Relaxed surfaces of SrNi4As2 (R-3m)

Miller indices refer to the conventional cell with roughly a = 4.0 Å, c = 23.4 Å. A slab's termination, or an adsorbate's site, needn't be the most stable one. Unless it was free, the lattice is the bulk crystal's, which may come from another functional.

A (0001) slab with Sr beyond the crystal's formula (4 As, 8 Ni and 3 Sr atoms), relaxed in PBEsol:
15
Lattice="3.9739 0 0 -1.9869 3.4415 0 0 0 30.9459" pbc="T T F"
Sr 0 0 7.803
As 0 2.294 9.763
Ni 1.987 1.147 10.327
Ni 0 0 11.073
Ni 0 2.294 12.099
Ni 1.987 1.147 12.893
As 0 0 13.389
Sr 0 2.294 15.473
As 1.987 1.147 17.557
Ni 0 0 18.053
Ni 0 2.294 18.847
Ni 1.987 1.147 19.873
Ni 0 0 20.619
As 0 2.294 21.182
Sr 1.987 1.147 23.143

A (0001) slab (8 As, 16 Ni and 4 Sr atoms), relaxed in PBEsol:
28
Lattice="3.9739 0 0 0 6.883 0 0 0 30.9459" pbc="T T F"
Sr 0 0.01 7.939
As 1.987 5.608 9.73
As 0 2.358 9.766
Ni 1.987 1.084 10.281
Ni 0 4.614 10.434
Ni 1.987 3.377 11.043
Ni 0 0.038 11.115
Ni 0 2.322 12.103
Ni 1.987 5.698 12.06
Ni 1.987 1.123 12.812
Ni 0 4.604 12.933
As 0 0.007 13.421
As 1.987 3.431 13.372
Sr 0 2.294 15.473
Sr 1.987 5.736 15.473
As 0 4.581 17.525
As 1.987 1.158 17.574
Ni 0 6.867 18.013
Ni 1.987 3.466 18.134
Ni 0 2.266 18.843
Ni 1.987 5.774 18.886
Ni 0 4.55 19.831
Ni 1.987 1.212 19.903
Ni 0 6.858 20.512
Ni 1.987 3.505 20.665
As 0 2.23 21.18
As 1.987 5.863 21.216
Sr 0 4.579 23.007

A (0001) slab with As2Ni2Sr3 beyond the crystal's formula (8 As, 14 Ni and 6 Sr atoms), relaxed in PBEsol:
28
Lattice="3.9739 0 0 0 6.883 0 0 0 30.9459" pbc="T T F"
Sr 0 0.114 7.92
Sr 1.987 3.537 7.892
As 1.987 5.828 9.805
As 0 2.413 9.879
Ni 0 4.751 10.433
Ni 1.987 1.166 10.543
Ni 1.987 3.51 11.118
Ni 0 2.229 12.144
Ni 1.987 5.808 12.102
Ni 0 4.558 12.939
Ni 1.987 1.165 13.042
As 0 6.862 13.197
As 1.987 3.448 13.421
Sr 0 2.294 15.473
Sr 1.987 5.736 15.473
As 1.987 1.14 17.525
As 0 4.61 17.749
Ni 1.987 3.423 17.904
Ni 0 0.031 18.007
Ni 0 2.36 18.802
Ni 1.987 5.664 18.844
Ni 1.987 1.079 19.828
Ni 1.987 3.423 20.403
Ni 0 6.72 20.513
As 0 2.176 21.067
As 1.987 5.643 21.141
Sr 0 4.475 23.026
Sr 1.987 1.052 23.054
